Relaxed crystal structures

Li2NiTiO4 (Imma), relaxed in r2SCAN+U:
{"group": "Imma", "cell": {"a": 5.86, "b": 8.303, "c": 5.839}, "sites": [["Ni", "4a", 0, 0, 0], ["Li", "4b", 0, 0, 0.5], ["Ti", "4c", 0.25, 0.25, 0.25], ["Li", "4d", 0.25, 0.25, 0.75], ["O", "4e", 0, 0.25, 0.0129], ["O", "4e", 0, 0.25, 0.4743], ["O", "8g", 0.25, 0.0162, 0.25]]}

Mg4Ni3O8 (I4/mmm), relaxed in r2SCAN+U:
{"group": "I4/mmm", "cell": {"a": 5.889, "c": 8.317}, "sites": [["Ni", "2a", 0, 0, 0], ["Ni", "4c", 0, 0.5, 0], ["Mg", "8f", 0.25, 0.25, 0.25], ["O", "4d", 0, 0.5, 0.25], ["O", "4e", 0, 0, 0.228], ["O", "8h", 0.2259, 0.2259, 0]]}

LiNi2AlO4 (Cmmm), relaxed in PBE+U:
{"group": "Cmmm", "cell": {"a": 8.362, "b": 5.959, "c": 2.911}, "sites": [["Al", "2a", 0, 0, 0], ["Li", "2b", 0.5, 0, 0], ["Ni", "4f", 0.25, 0.25, 0.5], ["O", "4g", 0.2308, 0, 0], ["O", "4j", 0, 0.222, 0.5]]}

LiNi2ScO4 (Cmmm), relaxed in r2SCAN+U:
{"group": "Cmmm", "cell": {"a": 8.425, "b": 5.935, "c": 3.032}, "sites": [["Sc", "2a", 0, 0, 0], ["Li", "2b", 0.5, 0, 0], ["Ni", "4f", 0.25, 0.25, 0.5], ["O", "4g", 0.2495, 0, 0], ["O", "4j", 0, 0.2416, 0.5]]}

Mg2NiMnO4 (Cc), relaxed in r2SCAN+U:
{"group": "Cc", "cell": {"a": 10.426, "b": 6.031, "c": 5.216, "beta": 109.52}, "sites": [["Mn", "4a", 0, 0.8763, 0], ["Ni", "4a", 0.2487, 0.1257, -0.0059], ["Mg", "4a", 0.2481, 0.6262, -0.0003], ["Mg", "4a", -0.0031, 0.3769, -0.0083], ["O", "4a", 0.1276, 0.1334, 0.2439], ["O", "4a", 0.1245, 0.6176, 0.2506], ["O", "4a", 0.8691, 0.8712, 0.2507], ["O", "4a", 0.8721, 0.3793, 0.2387]]}

Mg2NiFeO4 (Cc), relaxed in PBE+U:
{"group": "Cc", "cell": {"a": 10.546, "b": 6.042, "c": 5.267, "beta": 110.06}, "sites": [["Fe", "4a", 0, 0.8775, 0], ["Ni", "4a", 0.2497, 0.1263, -0.0101], ["Mg", "4a", 0.2493, 0.6259, -0.0031], ["Mg", "4a", -0.001, 0.3746, -0.0144], ["O", "4a", 0.1266, 0.1246, 0.2333], ["O", "4a", 0.1258, 0.6158, 0.2458], ["O", "4a", 0.869, 0.8685, 0.2475], ["O", "4a", 0.8766, 0.3721, 0.2428]]}

NaNi2AlO4 (Cmmm), relaxed in r2SCAN+U:
{"group": "Cmmm", "cell": {"a": 8.358, "b": 6.08, "c": 2.89}, "sites": [["Al", "2a", 0, 0, 0], ["Na", "2b", 0.5, 0, 0], ["Ni", "4f", 0.25, 0.25, 0.5], ["O", "4g", 0.2285, 0, 0], ["O", "4j", 0, 0.2107, 0.5]]}

MgNiTiO4 (Imma), relaxed in r2SCAN+U:
{"group": "Imma", "cell": {"a": 5.923, "b": 8.484, "c": 5.923}, "sites": [["Ni", "4a", 0, 0, 0], ["Mg", "4b", 0, 0, 0.5], ["Ti", "4c", 0.25, 0.25, 0.25], ["O", "4e", 0, 0.25, 0.0306], ["O", "4e", 0, 0.25, 0.4656], ["O", "8g", 0.25, 0.0196, 0.25]]}
